Relaxed structures: P-4m2 AlInP2(001) [zincblende (100)] on I-42d SiO2(001)

8 cells of AlInP2(001) on 5 of SiO2(001), with [110] along [120]; the film is strained by −3.4% and −3.4% in the plane and +3.6% along its normal. The learned potential PET-MAD placed the film on the substrate, for up to three pairs of terminations. DFT then relaxed up to 6 Å on each side of the interface, with the rest of the substrate held and the rest of the film rigid, and the same atoms of each slab alone.

The interface (32 Al, 32 In, 100 O, 64 P and 50 Si atoms), relaxed in r2SCAN+rVV10:
278
Lattice="4.8856 9.7713 0 -9.7713 4.8856 0 0 0 56" pbc="T T F"
O -2.706 3.161 7.319
O -7.592 8.046 7.319
O -2.706 8.046 7.319
O 2.179 8.046 7.319
O -2.706 12.932 7.319
Si -7.086 4.274 8.206
Si -2.2 4.274 8.206
Si -7.086 9.159 8.206
Si -2.2 9.159 8.206
Si 2.685 9.16 8.206
O -5.567 4.529 8.621
O -0.682 4.529 8.621
O -5.567 9.415 8.621
O -0.682 9.415 8.621
O 4.204 9.415 8.621
O -7.985 5.303 9.066
O -3.099 5.303 9.066
O 1.787 5.303 9.066
O -3.099 10.188 9.066
O 1.787 10.188 9.066
Si -9.439 5.085 9.745
Si -4.553 5.085 9.745
Si 0.332 5.085 9.745
Si -4.553 9.971 9.745
Si 0.332 9.971 9.745
O -0.257 1.563 10.36
O -5.143 6.449 10.36
O -0.258 6.449 10.36
O -5.143 11.335 10.36
O -0.258 11.335 10.36
O -4.333 3.999 10.92
O 0.553 3.999 10.92
O -4.333 8.884 10.92
O 0.553 8.884 10.92
O -4.333 13.77 10.92
Si -4.828 2.606 11.553
Si 0.057 2.606 11.553
Si -4.828 7.492 11.553
Si 0.057 7.492 11.553
Si -4.828 12.377 11.553
O -1.257 2.931 12.421
O -6.142 7.817 12.421
O -1.257 7.817 12.421
O 3.629 7.817 12.421
O -1.257 12.702 12.421
O -3.687 1.95 12.484
O -8.572 6.836 12.484
O -3.687 6.836 12.484
O 1.199 6.835 12.484
O -3.687 11.721 12.484
Si -2.443 2.443 13.387
Si -7.329 7.329 13.387
Si -2.443 7.329 13.387
Si 2.443 7.329 13.387
Si -2.443 12.214 13.387
O -1.916 1.221 14.299
O -2.97 3.664 14.299
O -6.801 6.107 14.299
O -1.916 6.107 14.299
O 2.97 6.107 14.299
O -7.856 8.55 14.299
O -2.97 8.55 14.299
O 1.916 8.55 14.299
O -1.916 10.993 14.299
O -2.97 13.436 14.299
Si -7.329 4.886 15.211
Si -2.443 4.886 15.211
Si 2.443 4.886 15.211
Si -2.443 9.771 15.211
Si 2.443 9.771 15.211
O -6.107 4.359 16.124
O -1.221 4.359 16.124
O -8.55 5.413 16.124
O -3.664 5.413 16.124
O 1.221 5.413 16.124
O -6.107 9.244 16.124
O -1.221 9.244 16.124
O 3.664 9.244 16.124
O -3.664 10.299 16.124
O 1.221 10.299 16.124
Si 0 0 17.036
Si -4.886 4.886 17.036
Si 0 4.886 17.036
Si -4.886 9.771 17.036
Si 0 9.771 17.036
O -0.527 1.221 17.948
O -4.359 3.664 17.948
O 0.527 3.664 17.948
O -5.413 6.107 17.948
O -0.527 6.107 17.948
O -4.359 8.55 17.948
O 0.527 8.55 17.948
O -5.413 10.993 17.948
O -0.527 10.993 17.948
O -4.359 13.435 17.948
Si -4.886 2.443 18.86
Si 0 2.443 18.86
Si -4.886 7.329 18.86
Si 0 7.329 18.86
Si -4.886 12.214 18.86
O 1.256 11.508 19.58
O -1.278 3.018 19.659
O -6.175 7.85 19.677
O -3.599 11.739 19.694
O 1.223 6.851 19.79
O -1.231 7.783 19.8
O -1.154 12.744 19.83
O -8.633 6.93 19.904
O -3.725 6.989 19.957
O 3.716 7.633 19.954
Si -2.464 2.335 20.497
Si -7.249 7.204 20.678
Si -2.359 12.059 20.65
Si -2.359 7.237 20.814
Si 2.398 7.234 20.825
O -6.795 5.737 21.183
O -3.2 3.5 21.332
O -1.9 10.649 21.26
O -1.829 1.144 21.372
O -1.937 5.822 21.494
O 2.512 5.945 21.81
O 2.025 8.501 21.758
O -7.371 8.192 21.943
O -2.717 13.059 21.861
O -2.428 8.262 22.074
Si -2.605 4.612 22.319
Si -7.477 4.823 22.332
Si 2.336 9.933 22.443
Si -2.39 9.812 22.55
O -8.945 5.333 22.709
Si 2.33 4.676 22.797
O 0.95 10.636 22.863
O -3.913 10.162 22.995
O -3.851 5.145 23.203
O -1.535 3.852 23.256
O 0.927 4.54 23.621
O -6.521 4.974 23.63
O 3.32 9.782 23.712
O -1.435 10.275 23.784
O -6.309 9.682 23.938
Si -0.038 0.434 24.1
O -5.04 2.93 24.112
Si -5.05 4.545 24.137
Si -0.02 11.057 24.099
Si -0.271 3.628 24.241
Si -4.748 9.839 24.369
O -0.003 2.047 24.502
O -4.272 8.506 25.11
O -4.339 14.061 25.166
O 0.565 10.645 25.496
In -4.848 6.624 25.745
In -4.142 12.07 25.748
In -0.963 4.327 26.625
In 0.799 9.309 26.966
P -2.381 12.228 27.624
P -1.349 8.345 27.688
P -3.155 3.793 27.771
P 3.059 9.843 27.751
P -7.616 6.37 27.86
P -6.788 10.781 27.862
P -5.49 7.055 28.136
P 0.907 5.17 28.263
Al -1.762 10.352 28.943
Al -7.668 4.272 29.048
Al -2.727 1.813 29.072
Al -4.095 5.407 29.234
Al 3.153 7.987 29.163
Al -5.546 9.209 29.191
Al 1.071 3.011 29.334
Al -0.415 6.919 29.283
P 0.163 11.016 30.33
P -3.559 9.777 30.4
P -4.662 13.421 30.423
P -0.931 2.46 30.492
P -2.252 6.124 30.534
P -5.902 4.737 30.579
P 1.401 7.48 30.662
P -7.068 8.564 30.828
In -0.39 0.57 32.096
In -5.259 2.94 32.134
In -1.615 4.271 32.117
In -2.882 8 32.102
In 0.761 9.336 32.14
In -4.071 11.616 32.086
In 1.997 5.61 32.183
In -6.462 6.586 32.169
P -3.461 3.673 33.737
P 0.203 4.894 33.737
P -8.347 6.116 33.737
P -4.683 7.337 33.737
P -1.018 8.559 33.737
P 2.646 9.78 33.737
P -5.904 11.002 33.737
P -2.24 12.223 33.737
Al -2.852 1.84 35.084
Al 0.812 3.062 35.084
Al -7.738 4.283 35.084
Al -4.074 5.504 35.084
Al -0.409 6.726 35.084
Al 3.255 7.947 35.084
Al -5.295 9.168 35.084
Al -1.631 10.39 35.084
P -1.02 2.449 36.43
P -5.905 4.891 36.43
P -2.241 6.113 36.43
P 1.423 7.334 36.43
P -7.127 8.556 36.43
P -3.463 9.777 36.43
P 0.202 10.998 36.43
P -4.684 13.441 36.43
In -0.406 0.618 38.031
In -5.291 3.06 38.031
In -1.627 4.282 38.031
In 2.037 5.503 38.031
In -6.513 6.725 38.031
In -2.849 7.946 38.031
In 0.816 9.168 38.031
In -4.07 11.61 38.031
P -3.461 3.673 39.631
P 0.203 4.894 39.631
P -8.347 6.116 39.631
P -4.683 7.337 39.631
P -1.018 8.559 39.631
P 2.646 9.78 39.631
P -5.904 11.002 39.631
P -2.24 12.223 39.631
Al -2.852 1.84 40.978
Al 0.812 3.062 40.978
Al -7.738 4.283 40.978
Al -4.074 5.504 40.978
Al -0.409 6.726 40.978
Al 3.255 7.947 40.978
Al -5.295 9.168 40.978
Al -1.631 10.39 40.978
P -1.02 2.449 42.324
P -5.905 4.891 42.324
P -2.241 6.113 42.324
P 1.423 7.334 42.324
P -7.127 8.556 42.324
P -3.463 9.777 42.324
P 0.202 10.998 42.324
P -4.684 13.441 42.324
In -0.406 0.618 43.925
In -5.291 3.06 43.925
In -1.627 4.282 43.925
In 2.037 5.503 43.925
In -6.513 6.725 43.925
In -2.849 7.946 43.925
In 0.816 9.168 43.925
In -4.07 11.61 43.925
P -3.479 3.664 45.516
P 0.223 4.9 45.518
P -8.364 6.107 45.516
P -4.662 7.343 45.518
P -1.036 8.55 45.516
P 2.666 9.786 45.518
P -5.922 10.993 45.516
P -2.22 12.229 45.518
Al -2.856 1.841 46.888
Al 0.815 3.06 46.885
Al -7.742 4.284 46.888
Al -4.07 5.503 46.885
Al -0.413 6.727 46.888
Al 3.258 7.946 46.885
Al -5.299 9.17 46.888
Al -1.628 10.389 46.885
P -1.149 2.84 48.29
P -6.034 5.282 48.29
P -2.116 5.732 48.287
P 1.294 7.725 48.29
P -7.001 8.175 48.287
P -3.591 10.168 48.29
P 0.327 10.618 48.287
P -4.559 13.06 48.287
In -0.425 0.618 48.663
In -5.311 3.061 48.663
In 2.018 5.504 48.663
In -2.868 7.947 48.663

The strained slab of P-4m2 AlInP2(001) [zincblende (100)] alone (32 Al, 32 In and 64 P atoms), relaxed in r2SCAN+rVV10:
128
Lattice="4.8856 9.7713 0 -9.7713 4.8856 0 0 0 34.56" pbc="T T F"
In -1.628 4.295 6.61
In -6.513 6.739 6.609
In 0.815 9.181 6.609
In -4.071 11.624 6.61
P -3.839 3.561 7.02
P 0.581 5.034 7.018
P -8.724 6.005 7.019
P -4.304 7.478 7.019
P -1.396 8.446 7.019
P 3.024 9.92 7.019
P -6.282 10.89 7.019
P -1.862 12.363 7.019
Al -2.851 1.855 8.429
Al 0.814 3.077 8.429
Al -7.736 4.299 8.428
Al -4.071 5.519 8.429
Al -0.408 6.74 8.429
Al 3.257 7.962 8.429
Al -5.294 9.184 8.429
Al -1.628 10.405 8.428
P -1.025 2.484 9.788
P -5.91 4.927 9.788
P -2.233 6.111 9.79
P 1.418 7.37 9.788
P -7.119 8.554 9.79
P -3.467 9.813 9.788
P 0.209 10.996 9.79
P -4.676 13.44 9.789
In -0.408 0.633 11.376
In -5.294 3.076 11.376
In -1.63 4.297 11.402
In 2.035 5.519 11.376
In -6.515 6.74 11.402
In -2.851 7.962 11.376
In 0.813 9.183 11.402
In -4.072 11.626 11.402
P -3.462 3.686 12.988
P 0.202 4.907 12.988
P -8.347 6.129 12.988
P -4.683 7.35 12.988
P -1.019 8.572 12.988
P 2.645 9.793 12.988
P -5.904 11.014 12.988
P -2.24 12.236 12.988
Al -2.853 1.853 14.336
Al 0.811 3.074 14.336
Al -7.739 4.296 14.336
Al -4.074 5.517 14.336
Al -0.41 6.739 14.336
Al 3.254 7.96 14.336
Al -5.296 9.181 14.336
Al -1.632 10.403 14.336
P -1.02 2.461 15.682
P -5.906 4.904 15.682
P -2.242 6.125 15.682
P 1.422 7.347 15.682
P -7.127 8.568 15.682
P -3.463 9.79 15.682
P 0.201 11.011 15.682
P -4.685 13.454 15.682
In -0.406 0.63 17.283
In -5.292 3.073 17.283
In -1.628 4.295 17.283
In 2.037 5.516 17.283
In -6.513 6.737 17.283
In -2.849 7.959 17.283
In 0.815 9.18 17.283
In -4.07 11.623 17.283
P -3.462 3.686 18.882
P 0.202 4.907 18.882
P -8.347 6.129 18.882
P -4.683 7.35 18.882
P -1.019 8.572 18.882
P 2.645 9.793 18.882
P -5.904 11.014 18.882
P -2.24 12.236 18.882
Al -2.853 1.853 20.229
Al 0.811 3.074 20.229
Al -7.739 4.296 20.229
Al -4.074 5.517 20.229
Al -0.41 6.739 20.229
Al 3.254 7.96 20.229
Al -5.296 9.181 20.229
Al -1.632 10.403 20.229
P -1.02 2.461 21.575
P -5.906 4.904 21.575
P -2.242 6.125 21.575
P 1.422 7.347 21.575
P -7.127 8.568 21.575
P -3.463 9.79 21.575
P 0.201 11.011 21.575
P -4.685 13.454 21.575
In -0.406 0.63 23.176
In -5.292 3.073 23.176
In -1.628 4.295 23.176
In 2.037 5.516 23.176
In -6.513 6.737 23.176
In -2.849 7.959 23.176
In 0.815 9.18 23.176
In -4.07 11.623 23.176
P -3.479 3.677 24.767
P 0.223 4.913 24.769
P -8.365 6.12 24.767
P -4.663 7.356 24.769
P -1.037 8.563 24.767
P 2.666 9.799 24.769
P -5.922 11.006 24.767
P -2.22 12.242 24.769
Al -2.857 1.854 26.139
Al 0.815 3.073 26.136
Al -7.742 4.297 26.139
Al -4.071 5.516 26.136
Al -0.414 6.74 26.139
Al 3.257 7.959 26.136
Al -5.299 9.182 26.139
Al -1.628 10.402 26.136
P -1.149 2.852 27.542
P -6.035 5.295 27.542
P -2.116 5.745 27.538
P 1.294 7.738 27.542
P -7.002 8.188 27.538
P -3.592 10.181 27.542
P 0.327 10.63 27.538
P -4.559 13.073 27.538
In -0.426 0.631 27.914
In -5.312 3.074 27.914
In 2.017 5.517 27.914
In -2.869 7.959 27.914
